Relaxed structures: amorphous P15As5Se80

A learned potential made each cell by melting and quenching, and DFT then relaxed it at 0 K.

A cell of the glass, with its volume free (5 As, 15 P and 80 Se atoms), relaxed in r2SCAN+rVV10:
100
Lattice="14.5676 0 0 0 14.5676 0 0 0 14.5676" pbc="T T T"
Se 9.014 14.335 0.017
P 3.821 6.35 0.05
P 11.552 10.693 0.12
Se 10.24 1.833 0.222
Se 9.226 10.811 0.277
Se 11.702 4.506 0.38
Se 0.759 9.065 0.506
Se 12.503 12.806 0.509
Se 9.732 7.49 0.841
P 4.031 11.263 1.03
Se 2.27 5.173 1.142
Se 13.87 4.252 1.271
Se 5.912 12.437 1.313
Se 5.317 7.334 1.367
P 5.68 1.214 1.551
Se 10.408 5.57 2.007
Se 3.431 1.06 2.073
Se 3.952 9.235 2.141
As 14.372 10.608 2.1
Se 12.022 9.864 2.181
Se 6.367 3.271 2.386
Se 8.754 10.25 2.491
Se 2.663 11.781 2.643
Se 12.878 1.444 2.869
P 4.401 4.136 3.155
P 0.469 1.092 3.411
Se 14.178 7.096 3.367
P 6.139 11.984 3.568
Se 8.42 12.289 3.617
Se 0.598 9.156 3.897
P 3.579 2.249 4.027
Se 9.704 2.664 3.953
Se 1.411 3.104 4.097
Se 14.31 12.693 4.693
Se 11.837 2.393 4.845
Se 6.631 8.254 4.815
Se 5.534 13.826 4.762
Se 3.279 6.731 4.93
Se 8.397 0.982 4.97
Se 12.651 6.653 5.104
Se 12.019 12.833 5.115
Se 4.886 5.013 5.214
As 4.391 8.838 5.424
Se 0.497 0.199 5.491
Se 3.827 12.703 6.007
Se 7.425 10.073 6.081
Se 13.715 4.907 6.184
Se 6.955 2.137 6.422
Se 12.579 9.768 6.739
Se 1.157 8.04 7.219
P 12.007 11.924 7.187
Se 9.922 7.813 7.569
Se 10.726 3.992 7.864
As 0.639 5.776 7.911
Se 4.63 8.604 7.879
Se 10.174 12.431 8.035
P 6.794 9.239 8.07
Se 0.988 11.322 8.06
Se 4.56 12.659 8.223
Se 12.019 2.116 8.278
Se 7.862 7.182 8.304
Se 3.995 2.828 8.359
As 14.213 9.363 8.534
Se 13.717 12.719 8.501
Se 7.851 1.779 8.563
Se 4.878 4.837 8.972
Se 8.775 3.818 9.21
Se 13.359 6.209 9.372
Se 7.23 10.759 9.472
Se 3.127 14.128 9.45
Se 10.903 8.813 9.669
Se 13.575 2.904 9.941
Se 3.069 5.989 10.103
Se 4.456 1.301 10.172
Se 14.311 0.86 10.832
Se 5.818 8.221 11.119
Se 9.232 8.557 11.13
Se 9.72 0.744 11.316
As 0.093 6.811 11.311
Se 11.659 12.124 11.585
P 4.356 6.874 11.719
Se 9.545 6.288 11.97
Se 6.76 13.187 12.03
Se 0.516 12.696 12.301
Se 10.02 2.705 12.514
Se 0.326 4.634 12.49
Se 12.895 7.836 12.545
P 7.934 0.209 12.66
P 13.087 0.854 12.78
P 12.912 13.178 12.888
Se 6.973 2.297 13.009
Se 4.894 5.067 13.131
Se 14.321 9.669 13.054
Se 2.862 7.834 13.221
Se 3.606 11.417 13.539
Se 8.21 6.566 13.834
Se 4.967 1.528 13.949
Se 1.664 13.74 14.034
Se 0.055 1.071 14.375
P 0.363 5.759 14.443

A cell of the glass, with its volume free (5 As, 15 P and 80 Se atoms), relaxed in r2SCAN+rVV10:
100
Lattice="14.4113 0 0 0 14.4113 0 0 0 14.4113" pbc="T T T"
Se 10.288 0.378 0.101
Se 10.755 4.092 0.273
Se 11.919 2.068 0.426
Se 5.726 14.172 0.592
Se 14.204 10.218 0.791
Se 5.106 11.947 0.895
Se 3.461 7.869 1.141
Se 6.75 9 1.098
P 0.394 5.778 1.298
Se 2.677 5.697 1.585
Se 2.072 12.954 1.598
Se 7.819 2.372 1.917
P 0.623 0.048 2.525
P 5.765 3.158 2.518
Se 10.094 4.635 2.472
Se 14.315 4.167 2.869
Se 2.933 9.325 2.896
Se 11.017 9.9 2.891
Se 11.542 6.457 3.012
Se 11.722 13.545 3.041
Se 7.956 13.252 3.105
Se 5.941 5.33 3.184
P 9.842 7.962 3.31
Se 7.054 9.933 3.588
Se 11.15 1.263 3.814
Se 2.083 1.095 3.886
As 7.883 1.112 4.035
Se 13.832 13.118 3.963
P 6.287 12 4.129
Se 3.677 13.748 4.343
Se 5.597 1.931 4.437
Se 0.508 5.643 4.583
Se 7.739 5.671 4.676
Se 4.29 8.667 4.71
Se 2.791 4.997 4.8
Se 2.272 11.969 4.973
P 11.011 10.35 5.135
Se 13.194 9.758 5.545
Se 9.864 8.4 5.563
Se 13.839 2.452 5.982
Se 7.148 11.032 5.953
Se 10.816 0.719 6.135
Se 2.515 8.168 6.244
Se 10.745 4.155 6.599
Se 7.069 5.099 6.841
Se 3.034 4.437 7.039
Se 7.736 14.108 6.991
Se 2.781 2.096 7.242
Se 12.183 5.935 7.237
P 11.958 2.323 7.27
Se 2.247 11.916 7.314
P 7.912 1.928 7.402
Se 13.355 10.897 7.603
Se 5.774 6.873 7.803
As 3.364 9.774 7.789
P 0.622 2.168 7.884
P 5.685 13.477 7.997
Se 0.086 0.005 8.187
Se 5.845 2.377 8.175
Se 11.675 9.834 8.872
P 10.012 11.474 8.974
Se 6.238 11.553 9.091
Se 9.14 1.813 9.327
Se 11.094 13.457 9.252
Se 0.254 3.572 9.416
Se 1.679 9.105 9.413
Se 12.377 6.09 9.516
Se 5.548 0.582 9.728
Se 9.241 4.124 9.81
Se 6.818 7.452 9.79
Se 3.208 6.594 10.077
Se 10.243 7.155 10.062
Se 4.494 4.605 10.393
As 0.568 14.197 10.583
Se 14.215 11.911 10.832
Se 1.938 10.887 10.923
Se 9.34 10.958 11.049
P 6.174 5.81 11.34
As 7.16 12.201 11.286
Se 12.987 0.838 11.464
P 11.439 13.57 11.537
Se 1.397 6.098 11.589
Se 1.927 2.306 11.765
Se 7.982 4.488 11.772
Se 4.242 13.196 11.805
Se 13.487 8.809 11.972
Se 9.727 0.556 12.237
Se 6.214 10.179 12.241
Se 10.311 6.96 12.371
Se 5.774 2.106 12.605
As 2.37 4.397 12.969
Se 11.421 8.956 13.01
P 4.53 0.452 13.171
Se 5.771 6.644 13.219
Se 2.431 1.16 13.791
Se 0.668 8.595 13.754
Se 0.097 4.394 13.885
Se 8.705 11.853 14.183
P 6.851 10.815 14.321
Se 0.578 12.265 14.329

A cell of the glass, with its volume free (5 As, 15 P and 80 Se atoms), relaxed in r2SCAN+rVV10:
100
Lattice="14.3944 0 0 0 14.3944 0 0 0 14.3944" pbc="T T T"
Se 2.241 0.58 0.046
Se 10.86 4.265 0.064
Se 0.604 6.539 0.09
P 12.449 11.577 0.297
Se 5.916 6.428 0.497
Se 9.088 8.409 0.487
Se 12.615 9.462 0.791
Se 13.254 1.265 1.053
Se 4.939 10.483 1.171
Se 5.968 2.784 1.301
Se 3.117 4.354 1.608
P 7.658 7.168 1.631
Se 1.492 10.395 1.725
P 1.037 1.368 1.805
P 1.442 5.645 1.988
P 6.953 10.665 2.257
Se 12.294 12.571 2.381
As 5.742 4.872 2.527
Se 13.977 4.468 2.596
Se 8.341 5.376 2.699
P 3.444 11.111 2.751
Se 7.857 0.506 3.048
Se 4.415 14.343 3.028
As 11.572 10.398 3.213
Se 0.884 13.999 3.245
P 5.878 1.63 3.252
Se 11.292 6.439 3.31
Se 7.25 8.614 3.332
Se 4.039 7.542 3.499
Se 1.622 7.108 3.701
P 13.493 6.242 3.927
Se 6.437 11.607 4.28
Se 13.556 9.66 4.387
Se 3.709 9.611 4.504
P 8.104 13.153 4.537
As 2.622 0.596 4.578
Se 12.761 1.826 4.736
Se 5.581 2.997 4.848
Se 10.542 7.551 5.251
Se 10.962 3.215 5.398
Se 10.87 11.39 5.54
Se 3.079 12.925 5.811
P 0.834 4.054 5.927
Se 9.154 1.909 6.031
Se 13.384 5.438 6.065
Se 13.665 12.845 6.219
Se 7.143 6.348 6.273
P 12.839 10.665 6.34
Se 14.269 2.022 6.537
Se 9.423 5.964 6.57
Se 7.143 13.698 6.555
Se 7.073 8.73 6.709
P 1.297 12.701 7.201
Se 3.72 5.486 7.375
Se 3.246 7.79 7.528
Se 1.637 10.51 7.607
P 9.152 13.507 7.746
Se 1.772 4.311 8.002
Se 8.763 9.205 8.194
Se 9.514 1.316 8.304
Se 3.971 1.562 8.458
Se 13.716 7.411 8.701
Se 5.794 2.972 8.914
Se 1.481 13.974 8.905
Se 4.773 12.06 8.955
Se 4.864 8.622 9.06
Se 11.518 11.149 9.409
Se 5.448 14.24 9.424
Se 9.14 4.647 9.577
Se 8.193 12.762 9.697
Se 12.9 5.561 9.797
Se 0.496 10.663 9.791
Se 13.038 14.075 9.925
Se 10.641 6.282 10.244
Se 7.732 9.519 10.318
Se 13.521 1.932 10.354
Se 0.639 8.48 10.42
P 10.235 12.267 10.652
Se 5 4.118 10.871
Se 2.126 2.153 10.997
Se 3.949 9.248 11.169
As 3.892 11.693 11.19
Se 9.241 2.996 11.289
Se 11.021 14.247 11.297
Se 7.505 7.525 11.566
Se 4.214 2.394 12.195
Se 5.999 11.675 12.417
Se 9.552 11.068 12.519
Se 7.011 0.837 12.624
Se 0.55 1.273 12.574
Se 12.122 3.14 12.667
Se 9.413 7.156 12.865
Se 13.754 12.316 13.238
As 8.694 3.665 13.586
Se 2.564 7.633 13.824
Se 5.851 13.558 13.813
Se 9.01 1.284 13.871
Se 1.899 9.904 13.884
P 13.948 2.895 14.002
Se 10.253 12.253 14.388

A cell of the glass, with its volume free (5 As, 15 P and 80 Se atoms), relaxed in r2SCAN+rVV10:
100
Lattice="14.3342 0 0 0 14.3342 0 0 0 14.3342" pbc="T T T"
P 13.62 5.486 0.331
Se 12.925 11.5 0.278
Se 11.843 7.063 0.447
Se 12.466 3.517 0.456
Se 3.146 11.863 0.574
As 5.398 13.324 0.964
Se 7.886 14.316 1.245
Se 0.568 8.705 1.296
Se 9.929 11.304 1.307
Se 7.653 4.127 1.476
Se 2.728 1.878 1.777
P 5.349 4.194 1.752
Se 5.095 1.931 1.885
Se 6.397 11.36 1.883
Se 11.879 0.239 2.006
P 2.659 8.895 2.147
Se 7.652 7.974 2.158
As 13.936 10.695 2.316
As 13.859 3.017 2.412
Se 0.228 5.353 2.403
P 8.289 12.49 2.489
Se 2.938 11.039 2.78
P 4.4 6.744 2.879
Se 10.561 1.935 2.968
Se 12.071 9.511 3.333
Se 5.707 8.524 3.379
Se 9.352 7.832 3.77
Se 5.274 4.91 3.926
Se 12.538 13.357 3.907
Se 2.694 7.746 4.125
Se 12.208 3.077 4.204
Se 9.841 5.63 4.241
Se 0.517 13.715 4.174
Se 1.786 2.792 4.669
Se 6.344 13.86 4.834
Se 13.398 9.177 5.236
Se 8.514 1.503 5.721
Se 8.445 10.862 5.689
Se 0.951 0.861 5.914
Se 2.165 4.426 6.244
Se 8.493 5.168 6.201
P 6.788 12.19 6.168
Se 3.511 12.929 6.187
Se 0.115 5.653 6.307
Se 6.933 8.649 6.375
Se 4.915 10.941 6.383
Se 9.72 3.273 6.785
Se 12.444 10.679 6.807
Se 1.593 11.722 6.832
Se 5.175 6.82 6.895
P 6.787 1.018 7.183
Se 10.228 7.645 7.55
Se 11.509 0.603 7.948
Se 7.21 13.288 8.126
Se 4.519 3.119 8.346
P 8.083 8.236 8.3
Se 11.735 9.163 8.475
Se 14.112 5.918 8.577
Se 0.765 8.063 8.949
Se 13.13 1.946 9.032
P 5.438 6.842 9.103
Se 8.246 10.316 9.131
Se 1.991 11.056 9.078
Se 7.788 1.779 9.225
Se 11.134 12.982 9.168
Se 7.163 5.31 9.571
Se 1.978 0.761 9.679
P 6.197 3.265 9.664
Se 3.554 5.578 9.655
Se 4.157 14.235 9.838
Se 10.869 4.868 9.914
As 14.297 12.17 9.966
P 2.355 7.428 10.443
Se 2.007 2.822 10.822
Se 11.942 2.941 10.784
Se 9.528 13.609 10.798
Se 3.422 9.243 11.081
Se 11.728 6.621 11.241
Se 13.271 10.387 11.225
Se 7.67 9.659 11.323
Se 4.229 12.517 11.462
P 5.496 2.686 11.773
Se 1.001 6.687 12.147
Se 0.592 13.197 12.057
Se 8.983 3.197 12.524
Se 9.71 9.784 12.509
Se 7.22 1.544 12.705
Se 0.815 2.445 12.809
Se 5.643 4.728 12.802
Se 10.647 13.332 12.841
Se 5.995 13.117 12.899
As 0.39 11.013 13.083
P 10.826 5.826 13.197
Se 8.69 6.702 13.259
P 7.756 4.665 13.631
Se 2.736 6.297 13.638
P 9.138 11.73 13.576
Se 3.726 8.589 13.726
Se 5.902 8.19 13.94
Se 2.057 0.875 14.082

A cell of the glass, with its volume free (5 As, 15 P and 80 Se atoms), relaxed in r2SCAN+rVV10:
100
Lattice="14.3881 0 0 0 14.3881 0 0 0 14.3881" pbc="T T T"
Se 9.082 6.609 0.246
Se 6.924 7.443 0.396
As 8.333 1.341 0.464
Se 12.367 5.712 0.52
As 3.274 10.295 0.526
Se 10.015 3.103 0.58
Se 14.086 1.314 0.701
As 9.009 11.246 0.747
Se 11.397 11.487 0.703
Se 11.483 13.837 0.939
Se 3.87 8.044 1.215
P 0.967 3.118 1.419
P 8.827 4.735 1.596
Se 3.041 2.126 1.679
Se 0.523 12.503 1.815
Se 0.594 7.359 2.045
Se 6.913 4.12 2.146
As 6.839 9.043 2.28
Se 4.047 11.689 2.358
Se 8.671 0.027 2.474
Se 9.164 9.585 2.465
P 0.316 0.211 2.595
Se 13.396 8.923 2.746
Se 6.356 14.148 2.942
Se 14.37 3.895 3.084
P 2.554 7.926 3.101
Se 10.274 5.484 3.197
Se 3.46 5.819 3.361
Se 1.952 11.453 3.37
Se 2.231 0.995 3.585
Se 10.869 3.353 4.044
Se 6.812 7.419 4.049
Se 13.08 0.426 4.184
Se 12.152 8.05 4.529
Se 11.068 11.779 4.604
Se 5.098 2.387 4.727
P 6.422 0.556 5.087
Se 2.182 4.919 5.087
Se 13.18 12.644 5.092
Se 6.443 8.839 5.871
Se 7.927 12.015 5.852
Se 4.461 14.106 6.029
Se 10.169 0.591 6.1
P 9.881 12.888 6.213
Se 10.523 3.727 6.306
Se 12.835 9.495 6.283
Se 8.596 9.523 6.561
Se 0.329 2.448 6.718
P 3.33 5.931 6.816
Se 5.517 5.322 6.908
Se 3.166 8.039 6.867
Se 12.409 5 6.963
Se 9.325 6.998 6.951
Se 5.195 3.023 7.094
Se 4.47 12.032 7.176
Se 13.796 8.309 8.048
Se 1.612 1.122 8.135
Se 0.105 13.581 8.221
P 13.596 3.649 8.336
Se 10.683 12.139 8.282
Se 2.138 4.838 8.413
P 9.241 6.414 9.041
Se 8.662 4.278 9.088
Se 12.158 2.154 9.207
Se 5.132 12.556 9.37
Se 11.888 8.51 9.466
Se 7.006 11.077 9.545
Se 9.559 13.823 9.497
Se 3.979 9.365 9.658
Se 1.257 12.222 9.66
Se 4.624 2.595 10.029
P 2.217 7.946 10.028
Se 11.254 6.39 10.162
Se 2.985 5.803 10.385
Se 7.973 7.592 10.515
Se 5.924 6.399 10.665
P 8.213 12.475 10.795
As 13.873 1.933 10.911
Se 9.181 3.969 11.417
Se 7.995 1.975 11.569
Se 13.281 10.07 11.639
P 3.349 10.425 11.626
Se 9.909 11.192 11.625
Se 13.094 14.147 11.602
P 0.778 13.213 11.748
P 5.724 2.802 11.832
Se 14.091 6.512 11.854
Se 6.926 13.537 12.107
Se 2.252 8.5 12.257
Se 2.33 0.045 12.444
Se 5.939 4.972 12.553
Se 12.608 3.106 12.7
Se 12.853 8.297 13.055
Se 8.843 9.768 13.138
Se 0.285 11.467 13.092
Se 5.026 10.47 13.29
P 13.651 4.949 13.416
Se 10.185 0.264 13.557
Se 4.911 1.891 13.596
Se 1.439 4.402 13.995

A cell of the glass, with its volume free (5 As, 15 P and 80 Se atoms), relaxed in r2SCAN+rVV10:
100
Lattice="14.3728 0 0 0 14.3728 0 0 0 14.3728" pbc="T T T"
Se 13.219 14.095 0.099
Se 5.309 13.934 0.3
Se 8.444 6.487 0.577
Se 10.586 3.691 0.678
Se 6.911 3.264 0.947
Se 4.785 7.052 0.861
P 12.84 6.603 1.025
Se 13.861 8.706 1.049
Se 0.681 13.005 1.081
Se 14.258 3.32 1.245
P 1.937 2.379 1.323
Se 0.505 5.646 1.421
Se 6.908 9.327 1.548
P 8.711 4.532 1.676
Se 2.962 7.8 2.23
Se 12.213 9.919 2.163
Se 10.354 0.036 2.274
P 8.219 7.733 2.497
Se 3.655 11.74 2.465
Se 8.073 11.057 2.684
Se 3.214 3.423 2.921
Se 11.627 6.566 2.994
Se 8.127 0.021 3.131
Se 1.985 10.511 3.62
Se 6.754 6.5 3.811
Se 7.54 2.102 4.006
P 12.319 8.506 3.97
Se 3.721 1.415 4.08
Se 5.116 12.666 4.068
P 11.652 13.891 4.074
Se 11.669 3.26 4.314
Se 2.99 6.697 4.304
Se 0.432 12.087 4.446
Se 6.748 11.059 4.62
Se 13.925 3.792 4.765
Se 8.516 5.482 5.007
Se 14.147 8.389 4.999
P 10.512 9.105 5.16
Se 10.185 12.705 5.392
Se 11.287 1.292 5.511
Se 3.749 8.477 5.643
Se 0.626 0.621 5.707
As 1.957 13.032 6.047
P 3.716 2.356 6.13
Se 4.717 4.208 6.145
Se 11.464 10.899 6.21
Se 7.819 1.966 6.352
Se 13.876 5.426 6.439
As 6.53 14.352 6.536
Se 5.795 7.735 6.597
Se 11.04 7.569 6.722
As 8.717 6.846 7.026
Se 1.594 2.235 7.088
Se 4.92 11.303 7.44
Se 4.417 0.732 7.5
Se 9.179 4.751 8.096
Se 1.231 12.182 8.232
Se 13.365 12.734 8.272
Se 13.152 4.586 8.54
Se 2.27 4.958 8.571
Se 7.288 13.636 8.717
Se 10.263 1.486 8.785
Se 8.071 10.379 8.765
Se 5.39 7.886 8.928
P 5.801 10.149 8.993
Se 13.457 0.552 9.253
Se 5.657 4.632 9.373
P 0.632 3.696 9.582
Se 8.092 1.25 9.653
Se 12.434 8.542 9.928
Se 10.357 5.538 10.017
Se 8.864 8.476 9.972
P 11.52 0.461 10.414
P 3.617 4.568 10.389
Se 10.646 11.638 10.642
Se 4.834 11.193 10.748
Se 3.382 2.312 10.783
Se 1.594 8.678 11.102
P 10.633 9.381 11.168
As 10.064 3.559 11.412
Se 13.898 7.46 11.352
Se 6.599 5.146 11.516
Se 12.124 2.291 11.662
Se 0.689 4.517 11.743
Se 12.675 11.812 11.77
Se 5.829 7.303 12.118
P 1.774 2.556 12.409
Se 5.694 10.437 12.819
As 6.783 13.714 12.757
Se 7.783 11.513 12.97
Se 10.862 5.032 13.148
Se 7.511 2.555 13.184
P 3.827 6.72 13.152
Se 2.694 8.752 13.161
Se 10.569 8.819 13.171
Se 3.431 14.131 13.25
Se 8.716 0.532 13.514
Se 2.007 12.312 13.636
Se 11.831 12.288 13.945
Se 3.103 3.432 14.044
